Relaxed structures from a DFT study of NiSi (Pnma); MnP-type structure, axes b < a < c, in compression along [010]

They can include metastable forms, forms that only their symmetry keeps from distorting, and reference structures, such as a clean host or a free molecule. Many lattices were held, and may come from another functional.

The crystal (NiSi), relaxed in r2SCAN with its compressive strain held at 0.8% and its other strains free:
{"group": "Pnma", "cell": {"a": 5.127, "b": 3.32, "c": 5.582}, "sites": [["Ni", "4c", 0.0075, 0.25, 0.1889], ["Si", "4c", 0.179, 0.25, 0.5821]]}

The crystal (NiSi), relaxed in r2SCAN with its compressive strain held at 2% and its other strains free:
{"group": "Pnma", "cell": {"a": 5.155, "b": 3.28, "c": 5.614}, "sites": [["Ni", "4c", 0.007, 0.25, 0.8109], ["Si", "4c", 0.1794, 0.25, 0.4202]]}

The crystal (NiSi), relaxed in r2SCAN with its compressive strain held at 6% and its other strains free:
{"group": "Pnma", "cell": {"a": 5.271, "b": 3.146, "c": 5.708}, "sites": [["Ni", "4c", 0.0057, 0.25, 0.3108], ["Si", "4c", 0.1808, 0.25, 0.9274]]}

The crystal (NiSi), relaxed in r2SCAN with its compressive strain held at 3% and its other strains free:
{"group": "Pnma", "cell": {"a": 5.179, "b": 3.247, "c": 5.638}, "sites": [["Ni", "4c", 0.0066, 0.25, 0.3108], ["Si", "4c", 0.1798, 0.25, 0.9221]]}

The crystal (NiSi), relaxed in r2SCAN with its compressive strain held at 5% and its other strains free:
{"group": "Pnma", "cell": {"a": 5.24, "b": 3.18, "c": 5.686}, "sites": [["Ni", "4c", 0.0059, 0.25, 0.8108], ["Si", "4c", 0.1804, 0.25, 0.4257]]}

The crystal (NiSi), relaxed in r2SCAN with its compressive strain held at 4.5% and its other strains free:
{"group": "Pnma", "cell": {"a": 5.222, "b": 3.197, "c": 5.673}, "sites": [["Ni", "4c", 0.0061, 0.25, 0.1892], ["Si", "4c", 0.1802, 0.25, 0.5752]]}

The crystal (NiSi), relaxed in r2SCAN with its compressive strain held at 4% and its other strains free:
{"group": "Pnma", "cell": {"a": 5.205, "b": 3.213, "c": 5.661}, "sites": [["Ni", "4c", 0.0063, 0.25, 0.6892], ["Si", "4c", 0.1801, 0.25, 0.0761]]}

The crystal (NiSi), relaxed in PBEsol with its compressive strain held at 0.8% and its other strains free:
{"group": "Pnma", "cell": {"a": 5.122, "b": 3.334, "c": 5.536}, "sites": [["Ni", "4c", 0.0091, 0.25, 0.3129], ["Si", "4c", 0.179, 0.25, 0.9147]]}

The crystal (NiSi), relaxed in PBEsol with its compressive strain held at 2% and its other strains free:
{"group": "Pnma", "cell": {"a": 5.151, "b": 3.294, "c": 5.568}, "sites": [["Ni", "4c", 0.0086, 0.25, 0.1873], ["Si", "4c", 0.1795, 0.25, 0.5828]]}

The crystal (NiSi), relaxed in PBEsol with its compressive strain held at 4% and its other strains free:
{"group": "Pnma", "cell": {"a": 5.205, "b": 3.227, "c": 5.615}, "sites": [["Ni", "4c", 0.0079, 0.25, 0.3125], ["Si", "4c", 0.1803, 0.25, 0.9212]]}

The crystal (NiSi), relaxed in PBEsol with its compressive strain held at 6% and its other strains free:
{"group": "Pnma", "cell": {"a": 5.272, "b": 3.16, "c": 5.664}, "sites": [["Ni", "4c", 0.0071, 0.25, 0.8124], ["Si", "4c", 0.1811, 0.25, 0.4251]]}

The crystal (NiSi), relaxed in PBEsol with its compressive strain held at 3% and its other strains free:
{"group": "Pnma", "cell": {"a": 5.177, "b": 3.26, "c": 5.592}, "sites": [["Ni", "4c", 0.0082, 0.75, 0.3125], ["Si", "4c", 0.1799, 0.75, 0.9192]]}

The crystal (NiSi), relaxed in PBEsol with its compressive strain held at 5% and its other strains free:
{"group": "Pnma", "cell": {"a": 5.239, "b": 3.193, "c": 5.639}, "sites": [["Ni", "4c", 0.0075, 0.25, 0.3124], ["Si", "4c", 0.1807, 0.25, 0.9232]]}

The crystal (NiSi), relaxed in PBEsol with its compressive strain held at 4.75% and its other strains free:
{"group": "Pnma", "cell": {"a": 5.229, "b": 3.202, "c": 5.632}, "sites": [["Ni", "4c", 0.0076, 0.25, 0.1875], ["Si", "4c", 0.1806, 0.25, 0.5773]]}

The crystal (NiSi), relaxed in PBEsol with its compressive strain held at 4.5% and its other strains free:
{"group": "Pnma", "cell": {"a": 5.221, "b": 3.21, "c": 5.626}, "sites": [["Ni", "4c", 0.0077, 0.25, 0.8125], ["Si", "4c", 0.1805, 0.25, 0.4222]]}

The crystal (NiSi), relaxed in RPBE with its compressive strain held at 0.8% and its other strains free:
{"group": "Pnma", "cell": {"a": 5.233, "b": 3.346, "c": 5.689}, "sites": [["Ni", "4c", 0.0074, 0.75, 0.6887], ["Si", "4c", 0.1789, 0.75, 0.0808]]}

The crystal (NiSi), relaxed in RPBE with its compressive strain held at 2% and its other strains free:
{"group": "Pnma", "cell": {"a": 5.261, "b": 3.306, "c": 5.719}, "sites": [["Ni", "4c", 0.007, 0.25, 0.1889], ["Si", "4c", 0.1793, 0.25, 0.5785]]}

The crystal (NiSi), relaxed in RPBE with its compressive strain held at 4% and its other strains free:
{"group": "Pnma", "cell": {"a": 5.322, "b": 3.238, "c": 5.768}, "sites": [["Ni", "4c", 0.0064, 0.25, 0.689], ["Si", "4c", 0.18, 0.25, 0.0747]]}

The crystal (NiSi), relaxed in RPBE with its compressive strain held at 6% and its other strains free:
{"group": "Pnma", "cell": {"a": 5.383, "b": 3.171, "c": 5.815}, "sites": [["Ni", "4c", 0.0059, 0.25, 0.6892], ["Si", "4c", 0.1808, 0.25, 0.0713]]}

The crystal (NiSi), relaxed in RPBE with its compressive strain held at 8% and its other strains free:
{"group": "Pnma", "cell": {"a": 5.439, "b": 3.103, "c": 5.859}, "sites": [["Ni", "4c", 0.0056, 0.75, 0.1892], ["Si", "4c", 0.1814, 0.75, 0.5681]]}

The crystal (NiSi), relaxed in RPBE with its compressive strain held at 5% and its other strains free:
{"group": "Pnma", "cell": {"a": 5.353, "b": 3.205, "c": 5.792}, "sites": [["Ni", "4c", 0.0061, 0.25, 0.8109], ["Si", "4c", 0.1804, 0.25, 0.427]]}

The crystal (NiSi), relaxed in RPBE with its compressive strain held at 4.5% and its other strains free:
{"group": "Pnma", "cell": {"a": 5.338, "b": 3.221, "c": 5.78}, "sites": [["Ni", "4c", 0.0062, 0.25, 0.811], ["Si", "4c", 0.1802, 0.25, 0.4262]]}

The crystal (NiSi), relaxed in RPBE with its compressive strain held at 5.5% and its other strains free:
{"group": "Pnma", "cell": {"a": 5.369, "b": 3.188, "c": 5.804}, "sites": [["Ni", "4c", 0.006, 0.75, 0.8109], ["Si", "4c", 0.1806, 0.75, 0.4279]]}

The crystal (NiSi), relaxed in RPBE with its compressive strain held at 10% and its other strains free:
{"group": "Pnma", "cell": {"a": 5.501, "b": 3.036, "c": 5.896}, "sites": [["Ni", "4c", 0.0055, 0.25, 0.6891], ["Si", "4c", 0.1818, 0.25, 0.0652]]}

The crystal (NiSi), relaxed in RPBE with its compressive strain held at 12% and its other strains free:
{"group": "Pnma", "cell": {"a": 5.576, "b": 2.968, "c": 5.921}, "sites": [["Ni", "4c", 0.0055, 0.25, 0.1887], ["Si", "4c", 0.1822, 0.25, 0.5626]]}

The crystal (NiSi), relaxed in RPBE with its compressive strain held at 14% and its other strains free:
{"group": "Pnma", "cell": {"a": 5.645, "b": 2.901, "c": 5.949}, "sites": [["Ni", "4c", 0.0058, 0.25, 0.6887], ["Si", "4c", 0.1827, 0.25, 0.0601]]}

The crystal (NiSi), relaxed in RPBE with its compressive strain held at 11% and its other strains free:
{"group": "Pnma", "cell": {"a": 5.538, "b": 3.002, "c": 5.909}, "sites": [["Ni", "4c", 0.0055, 0.25, 0.6889], ["Si", "4c", 0.182, 0.25, 0.0639]]}

The crystal (NiSi), relaxed in RPBE with its compressive strain held at 11.5% and its other strains free:
{"group": "Pnma", "cell": {"a": 5.557, "b": 2.985, "c": 5.916}, "sites": [["Ni", "4c", 0.0056, 0.25, 0.6889], ["Si", "4c", 0.1822, 0.25, 0.0632]]}

The crystal (NiSi), relaxed in RPBE with its compressive strain held at 16% and its other strains free:
{"group": "Pnma", "cell": {"a": 5.707, "b": 2.834, "c": 5.976}, "sites": [["Ni", "4c", 0.0063, 0.25, 0.1888], ["Si", "4c", 0.1833, 0.25, 0.5578]]}

The crystal (NiSi), relaxed in RPBE with its compressive strain held at 18% and its other strains free:
{"group": "Pnma", "cell": {"a": 5.772, "b": 2.766, "c": 6.003}, "sites": [["Ni", "4c", 0.0067, 0.25, 0.1889], ["Si", "4c", 0.1839, 0.25, 0.5557]]}

The crystal (NiSi), relaxed in RPBE with its compressive strain held at 20% and its other strains free:
{"group": "Pnma", "cell": {"a": 5.844, "b": 2.699, "c": 6.029}, "sites": [["Ni", "4c", 0.0077, 0.25, 0.189], ["Si", "4c", 0.1845, 0.25, 0.5538]]}

The crystal (NiSi), relaxed in RPBE with its compressive strain held at 22% and its other strains free:
{"group": "Pnma", "cell": {"a": 5.911, "b": 2.631, "c": 6.05}, "sites": [["Ni", "4c", 0.0084, 0.25, 0.1891], ["Si", "4c", 0.1854, 0.25, 0.5519]]}

The crystal (NiSi), relaxed in RPBE with its compressive strain held at 24% and its other strains free:
{"group": "Pnma", "cell": {"a": 5.988, "b": 2.564, "c": 6.075}, "sites": [["Ni", "4c", 0.0092, 0.75, 0.6896], ["Si", "4c", 0.1861, 0.75, 0.0499]]}

The crystal (NiSi), relaxed in RPBE with its compressive strain held at 26% and its other strains free:
{"group": "Pnma", "cell": {"a": 6.083, "b": 2.496, "c": 6.092}, "sites": [["Ni", "4c", 0.0106, 0.25, 0.3099], ["Si", "4c", 0.1873, 0.25, 0.952]]}

The crystal (NiSi), relaxed in RPBE with its compressive strain held at 28% and its other strains free:
{"group": "Pnma", "cell": {"a": 6.335, "b": 2.429, "c": 6.026}, "sites": [["Ni", "4c", 0.0147, 0.25, 0.3084], ["Si", "4c", 0.1909, 0.25, 0.9526]]}

The crystal (NiSi), relaxed in RPBE with its compressive strain held at 27% and its other strains free:
{"group": "Pnma", "cell": {"a": 6.191, "b": 2.462, "c": 6.062}, "sites": [["Ni", "4c", 0.0114, 0.25, 0.6907], ["Si", "4c", 0.1894, 0.25, 0.0467]]}

The crystal (NiSi), relaxed in RPBE with its compressive strain held at 30% and its other strains free:
{"group": "Pnma", "cell": {"a": 6.721, "b": 2.361, "c": 5.894}, "sites": [["Ni", "4c", 0.0208, 0.25, 0.1947], ["Si", "4c", 0.1971, 0.25, 0.5513]]}

The crystal (NiSi), relaxed in RPBE with its compressive strain held at 27.5% and its other strains free:
{"group": "Pnma", "cell": {"a": 6.266, "b": 2.446, "c": 6.048}, "sites": [["Ni", "4c", 0.0131, 0.25, 0.1913], ["Si", "4c", 0.1902, 0.25, 0.547]]}

The crystal (NiSi), relaxed in RPBE with its compressive strain held at 2.5% and its other strains free:
{"group": "Pnma", "cell": {"a": 5.274, "b": 3.289, "c": 5.731}, "sites": [["Ni", "4c", 0.0069, 0.25, 0.6889], ["Si", "4c", 0.1794, 0.25, 0.0775]]}

The crystal (NiSi), relaxed in RPBE with its compressive strain held at 3.5% and its other strains free:
{"group": "Pnma", "cell": {"a": 5.305, "b": 3.255, "c": 5.755}, "sites": [["Ni", "4c", 0.0066, 0.25, 0.6889], ["Si", "4c", 0.1798, 0.25, 0.0756]]}

The crystal (NiSi), relaxed in RPBE with its compressive strain held at 3% and its other strains free:
{"group": "Pnma", "cell": {"a": 5.289, "b": 3.272, "c": 5.744}, "sites": [["Ni", "4c", 0.0066, 0.75, 0.6889], ["Si", "4c", 0.1796, 0.75, 0.0766]]}

The crystal (NiSi), relaxed in RPBE with its compressive strain held at 3.25% and its other strains free:
{"group": "Pnma", "cell": {"a": 5.296, "b": 3.264, "c": 5.749}, "sites": [["Ni", "4c", 0.0067, 0.75, 0.1889], ["Si", "4c", 0.1797, 0.75, 0.5761]]}
